Relaxed surfaces of BaSe6Sc8As4 (P21/m)

Miller indices refer to the conventional cell with roughly a = 6.7 Å, b = 7.8 Å, c = 17.3 Å, beta = 97.5°. A slab's termination, or an adsorbate's site, needn't be the most stable one. Unless it was free, the lattice is the bulk crystal's, which may come from another functional.

A (001) slab with As8Sc16Se12 beyond the crystal's formula (As32Ba6Sc64Se48), relaxed in r2SCAN:
150
Lattice="7.7568 0 0 0 13.4449 0 0 0 50.121" pbc="T T F"
Ba 1.939 12.311 8.207
Se 0.005 6.688 10.149
Se 3.874 6.688 10.149
Se 1.939 3.296 10.159
Se 5.818 3.306 10.158
Se 1.939 10.036 10.164
Se 5.818 10.079 10.157
Se 3.905 13.425 10.175
Se 7.73 13.425 10.175
Sc 3.88 4.451 11.519
Sc 7.755 4.451 11.519
Sc 5.818 7.796 11.517
Sc 1.939 1.147 11.638
Sc 5.818 1.166 11.633
Sc 1.939 7.734 11.56
Sc 3.919 11.145 11.634
Sc 7.716 11.145 11.634
As 0 2.214 13.289
As 3.879 2.214 13.289
As 1.939 5.556 13.276
As 5.818 5.568 13.269
As 0.001 8.92 13.269
As 3.877 8.92 13.269
As 1.939 12.29 13.277
As 5.818 12.304 13.282
Sc 3.883 6.685 14.738
Sc 7.752 6.685 14.738
Sc 1.939 10.044 14.747
Sc 1.939 3.338 14.766
Sc 5.818 3.347 14.759
Sc 5.818 10.04 14.762
Sc 0.006 13.409 14.765
Sc 3.873 13.409 14.765
Se 1.939 1.09 16.444
Se 5.818 1.091 16.441
Se 0 4.449 16.44
Se 3.878 4.449 16.44
Se 1.939 7.807 16.434
Se 5.818 7.807 16.435
Se 0 11.168 16.436
Se 3.878 11.168 16.436
Sc 3.88 2.208 18.117
Sc 7.755 2.208 18.117
Sc 1.939 5.568 18.105
Sc 5.818 5.567 18.103
Sc 3.88 8.937 18.112
Sc 7.756 8.937 18.112
Sc 1.939 12.285 18.106
Sc 5.818 12.284 18.108
As 1.939 3.332 19.609
As 5.818 3.328 19.616
As 3.885 6.69 19.599
As 7.75 6.69 19.599
As 5.818 10.049 19.616
As 1.939 10.053 19.61
As 3.886 13.41 19.6
As 7.749 13.41 19.6
Sc 1.939 1.061 21.161
Sc 5.818 1.079 21.215
Sc 0.001 4.468 21.227
Sc 3.878 4.468 21.227
Sc 1.939 7.788 21.158
Sc 5.818 7.804 21.213
Sc 0.001 11.187 21.226
Sc 3.877 11.187 21.226
Se 0.021 2.199 22.738
Se 3.858 2.199 22.738
Se 1.939 5.557 22.701
Se 5.818 5.605 22.714
Se 0.02 8.92 22.739
Se 3.858 8.92 22.739
Se 1.939 12.28 22.701
Se 5.818 12.327 22.715
Ba 5.818 3.423 24.998
Ba 5.818 10.146 24.999
Ba 1.939 0.927 25.123
Ba 1.939 7.649 25.122
Se 3.899 2.151 27.383
Se 7.736 2.151 27.383
Se 1.939 5.468 27.406
Se 5.818 5.515 27.42
Se 3.898 8.875 27.382
Se 7.737 8.875 27.382
Se 1.939 12.19 27.407
Se 5.818 12.238 27.42
Sc 1.939 3.271 28.906
Sc 3.88 6.608 28.895
Sc 7.756 6.608 28.895
Sc 1.939 9.991 28.908
Sc -0.001 13.327 28.894
Sc 3.879 13.327 28.894
Sc 5.818 3.289 28.96
Sc 5.818 10.007 28.963
As 1.939 1.022 30.505
As 5.818 1.018 30.513
As 0.007 4.385 30.521
As 3.871 4.385 30.521
As 1.939 7.746 30.505
As 5.818 7.742 30.511
As 0.007 11.105 30.522
As 3.871 11.105 30.522
Sc 0.002 2.142 32.004
Sc 3.877 2.142 32.004
Sc 1.939 5.511 32.014
Sc 5.818 5.51 32.015
Sc 0.001 8.858 32.009
Sc 3.877 8.858 32.009
Sc 1.939 12.228 32.018
Sc 5.818 12.227 32.016
Se 1.939 3.259 33.68
Se 5.818 3.26 33.677
Se 0 6.627 33.685
Se 3.879 6.627 33.685
Se 1.939 9.988 33.686
Se 5.818 9.988 33.687
Se 0 13.346 33.681
Se 3.878 13.346 33.681
Sc 1.939 1.003 35.362
Sc 5.818 1.012 35.355
Sc 3.884 4.386 35.356
Sc 7.751 4.386 35.356
Sc 1.939 7.755 35.359
Sc 5.818 7.751 35.374
Sc 0.005 11.11 35.383
Sc 3.873 11.11 35.383
As 0 2.136 36.832
As 3.878 2.136 36.832
As 1.939 5.49 36.839
As 5.818 5.505 36.844
As 5.818 12.239 36.845
As 3.88 8.874 36.852
As 7.755 8.874 36.852
As 1.939 12.227 36.852
Sc 1.939 3.185 38.488
Sc 5.818 3.203 38.483
Sc 0.041 6.65 38.487
Sc 3.837 6.65 38.487
Sc 1.939 9.998 38.604
Sc 5.818 10.061 38.561
Sc 0.002 13.344 38.602
Sc 3.877 13.344 38.602
Se 0.027 4.37 39.946
Se 3.852 4.37 39.946
Se 1.939 1.044 39.963
Se 5.818 1.054 39.962
Se 1.939 7.716 39.964
Se 5.818 7.759 39.957
Se 3.883 11.107 39.972
Se 7.752 11.107 39.972
Ba 5.818 5.484 41.914

A (001) slab with Sc2Se4 beyond the crystal's formula (As8Ba2Sc18Se16), relaxed in r2SCAN:
44
Lattice="6.7224 0 0 0 7.7568 0 0 0 36.3195" pbc="T T F"
Sc 3.402 5.818 8.557
Se 2.246 0.014 9.524
Se 2.246 3.864 9.524
Se 5.66 5.818 9.531
Se 5.635 1.939 9.601
Sc 1.062 1.939 11.123
Sc 4.546 0.083 11.151
Sc 4.546 3.795 11.151
Sc 1.172 5.818 11.204
As 3.358 1.939 12.696
As 0.033 3.89 12.7
As 3.406 5.818 12.704
As 0.033 7.745 12.7
Sc 5.648 1.939 14.267
Sc 2.259 3.886 14.319
Sc 5.63 5.818 14.313
Sc 2.259 7.749 14.319
Se 4.519 0.022 15.838
Se 1.155 1.939 15.785
Se 4.519 3.856 15.838
Se 1.111 5.818 15.818
Ba 3.291 5.818 18.099
Ba 5.804 1.939 18.221
Se 1.262 1.939 20.501
Se 4.575 3.901 20.482
Se 1.218 5.818 20.534
Se 4.575 7.735 20.482
Sc 0.113 0.008 22
Sc 3.465 1.939 22.007
Sc 0.113 3.87 22
Sc 3.447 5.818 22.052
As 2.339 0.012 23.62
As 5.689 1.939 23.616
As 2.339 3.866 23.62
As 5.737 5.818 23.623
Sc 1.2 1.939 25.115
Sc 4.549 3.962 25.169
Sc 1.31 5.818 25.197
Sc 4.549 7.674 25.169
Se 3.46 5.818 26.719
Se 3.435 1.939 26.789
Se 0.126 3.893 26.796
Se 0.126 7.742 26.796
Sc 5.693 1.939 27.763

A (001) slab with As8Sc16Se10 beyond the crystal's formula (As32Ba6Sc64Se46), relaxed in r2SCAN:
148
Lattice="10.2645 0 0 1.4591 10.1602 0 0 0 50.121" pbc="T T F"
Ba 2.263 0.396 8.228
Se 1.473 10.111 10.15
Se 6.619 1.288 10.176
Se 2.984 2.582 10.164
Se 9.509 3.75 10.175
Se 2.264 6.287 10.172
Se 8.747 7.58 10.163
Se 5.2 8.813 10.177
Sc 10.25 5.898 11.542
Sc 0.728 2.105 11.65
Sc 2.942 8.379 11.648
Sc 9.508 9.685 11.587
Sc 4.476 0.86 11.661
Sc 7.504 3.182 11.745
Sc 3.467 4.639 11.793
Sc 6.727 7.353 11.794
As 5.157 2.973 13.236
As 8.075 5.465 13.24
As 4.442 6.739 13.244
As 2.227 0.395 13.266
As 8.851 1.608 13.315
As 1.424 4.201 13.317
As 11.005 8.011 13.264
As 7.369 9.339 13.328
Sc 5.891 5.053 14.733
Sc 6.617 1.275 14.812
Sc 2.962 2.5 14.775
Sc 9.526 3.792 14.805
Sc 2.215 6.336 14.782
Sc 8.833 7.578 14.78
Sc 5.133 8.866 14.781
Sc 1.505 10.103 14.776
Se 4.419 0.823 16.441
Se 0.753 2.086 16.441
Se 3.689 4.634 16.433
Se 10.284 5.899 16.44
Se 6.615 7.17 16.437
Se 2.957 8.431 16.445
Se 9.55 9.71 16.443
Se 7.343 3.373 16.453
Sc 2.229 0.397 18.096
Sc 8.819 1.666 18.113
Sc 5.148 2.937 18.105
Sc 1.482 4.211 18.106
Sc 8.089 5.482 18.103
Sc 4.417 6.745 18.118
Sc 11.015 8.009 18.092
Sc 7.345 9.299 18.109
As 6.621 1.245 19.613
As 2.957 2.52 19.6
As 9.549 3.787 19.606
As 5.88 5.049 19.601
As 2.218 6.323 19.613
As 8.82 7.601 19.599
As 5.147 8.867 19.607
As 1.477 10.128 19.598
Sc 4.407 0.835 21.226
Sc 0.768 2.072 21.158
Sc 7.34 3.377 21.226
Sc 3.688 4.626 21.213
Sc 10.27 5.915 21.226
Sc 6.631 7.156 21.158
Sc 2.939 8.454 21.224
Sc 9.551 9.708 21.214
Se 2.229 0.388 22.699
Se 8.84 1.674 22.739
Se 5.129 2.966 22.713
Se 1.475 4.188 22.737
Se 8.092 5.47 22.7
Se 4.438 6.754 22.739
Se 10.991 8.045 22.71
Se 7.339 9.269 22.738
Ba 6.557 1.318 24.999
Ba 2.155 6.398 24.999
Ba 0.858 1.969 25.122
Ba 6.721 7.05 25.122
Se 2.286 0.323 27.411
Se 8.839 1.613 27.382
Se 5.185 2.898 27.421
Se 1.538 4.18 27.384
Se 8.148 5.402 27.408
Se 4.437 6.693 27.382
Se 11.048 7.979 27.422
Se 7.397 9.258 27.383
Sc 3.007 2.452 28.895
Sc 9.59 3.741 28.908
Sc 5.937 4.991 28.895
Sc 8.87 7.532 28.895
Sc 5.185 8.819 28.907
Sc 1.533 10.074 28.897
Sc 6.646 1.211 28.963
Sc 2.245 6.295 28.963
As 4.457 0.766 30.522
As 0.795 2.044 30.508
As 7.397 3.318 30.52
As 3.729 4.581 30.515
As 10.32 5.847 30.521
As 6.656 7.122 30.508
As 2.995 8.4 30.523
As 9.59 9.661 30.514
Sc 2.263 0.359 32.029
Sc 8.86 1.623 32.003
Sc 5.189 2.886 32.018
Sc 1.531 4.156 32.015
Sc 8.13 5.431 32.016
Sc 4.459 6.702 32.008
Sc 11.048 7.97 32.025
Sc 7.392 9.229 32.012
Se 6.663 1.197 33.685
Se 2.994 2.469 33.681
Se 9.588 3.733 33.688
Se 5.934 4.994 33.669
Se 2.26 6.281 33.68
Se 8.858 7.544 33.68
Se 5.186 8.817 33.678
Se 1.515 10.096 33.676
Sc 4.444 0.789 35.341
Sc 0.798 2.031 35.339
Sc 3.752 4.575 35.316
Sc 10.315 5.868 35.346
Sc 6.661 7.093 35.309
Sc 2.967 8.425 35.345
Sc 9.604 9.662 35.34
Sc 7.387 3.314 35.388
As 1.589 4.167 36.804
As 4.426 6.76 36.806
As 7.367 9.188 36.793
As 2.272 0.356 36.857
As 8.836 1.628 36.877
As 5.202 2.902 36.881
As 8.12 5.395 36.885
As 11.051 7.972 36.855
Sc 6.55 1.015 38.327
Sc 9.81 3.728 38.328
Sc 5.773 5.186 38.376
Sc 2.285 6.263 38.471
Sc 8.802 7.507 38.46
Sc 5.228 8.843 38.534
Sc 1.53 10.149 38.473
Sc 3.028 2.47 38.58
Se 0.749 2.08 39.949
Se 3.768 4.618 39.946
Se 6.658 7.08 39.945
Se 9.537 9.715 39.944
Se 4.531 0.787 39.958
Se 10.294 5.785 39.957
Se 2.999 8.417 39.971
Ba 11.015 7.972 41.893
